Relaxed crystal structures

Nb6PtAl (Pm-3), relaxed in r2SCAN:
{"group": "Pm-3", "cell": {"a": 5.175}, "sites": [["Nb", "6f", 0.2479, 0, 0.5], ["Pt", "1a", 0, 0, 0], ["Al", "1b", 0.5, 0.5, 0.5]]}

Mg6PdPt (P-6m2), relaxed in r2SCAN:
{"group": "P-6m2", "cell": {"a": 4.613, "c": 8.318}, "sites": [["Pt", "1c", "1/3", "2/3", 0], ["Pd", "1f", "2/3", "1/3", 0.5], ["Mg", "1a", 0, 0, 0], ["Mg", "1b", 0, 0, 0.5], ["Mg", "2h", "1/3", "2/3", 0.3246], ["Mg", "2i", "2/3", "1/3", 0.1712]]}

Mg6PdPt (P4/mmm), relaxed in r2SCAN:
{"group": "P4/mmm", "cell": {"a": 4.634, "c": 6.576}, "sites": [["Pt", "1a", 0, 0, 0], ["Pd", "1d", 0.5, 0.5, 0.5], ["Mg", "1b", 0, 0, 0.5], ["Mg", "1c", 0.5, 0.5, 0], ["Mg", "4i", 0, 0.5, 0.2474]]}

PdPtZn6 (P4/mmm), relaxed in r2SCAN:
{"group": "P4/mmm", "cell": {"a": 3.721, "c": 8.035}, "sites": [["Pt", "1a", 0, 0, 0], ["Pd", "1d", 0.5, 0.5, 0.5], ["Zn", "1b", 0, 0, 0.5], ["Zn", "1c", 0.5, 0.5, 0], ["Zn", "4i", 0, 0.5, 0.2497]]}

Sr6PdPt (R-3), relaxed in r2SCAN:
{"group": "R-3", "cell": {"a": 7.454, "c": 21.512}, "sites": [["Pt", "3a", 0, 0, 0], ["Pd", "3b", 0, 0, 0.5], ["Sr", "18f", 0.3202, -0.0103, 0.0826]]}

Ba6PdPt (R-3), relaxed in r2SCAN:
{"group": "R-3", "cell": {"a": 7.885, "c": 22.542}, "sites": [["Pt", "3a", 0, 0, 0], ["Pd", "3b", 0, 0, 0.5], ["Ba", "18f", 0.3149, -0.0152, 0.0826]]}

Sr6PtAs (R-3), relaxed in r2SCAN:
{"group": "R-3", "cell": {"a": 7.548, "c": 21.706}, "sites": [["Pt", "3a", 0, 0, 0], ["As", "3b", 0, 0, 0.5], ["Sr", "18f", 0.3184, -0.0105, 0.0821]]}

CaPtAl6 (P4/mmm), relaxed in PBE:
{"group": "P4/mmm", "cell": {"a": 4.257, "c": 8.669}, "sites": [["Ca", "1a", 0, 0, 0], ["Pt", "1b", 0, 0, 0.5], ["Al", "2h", 0.5, 0.5, 0.1473], ["Al", "4i", 0, 0.5, 0.3337]]}

Sr6PdPt (P312), relaxed in PBE:
{"group": "P312", "cell": {"a": 7.561, "c": 7.102}, "sites": [["Pt", "1c", "1/3", "2/3", 0], ["Pd", "1e", "2/3", "1/3", 0], ["Sr", "6l", 0.3388, -0.0038, 0.2382]]}

Sr6PdPt (Fm-3m), relaxed in PBE:
{"group": "Fm-3m", "cell": {"a": 12.066}, "sites": [["Pt", "4a", 0, 0, 0], ["Pd", "4b", 0.5, 0.5, 0.5], ["Sr", "24e", 0.2482, 0, 0]]}

Ba6PdPt (P312), relaxed in r2SCAN:
{"group": "P312", "cell": {"a": 7.976, "c": 7.595}, "sites": [["Pt", "1c", "1/3", "2/3", 0], ["Pd", "1e", "2/3", "1/3", 0], ["Ba", "6l", 0.3454, -0.0036, 0.2309]]}
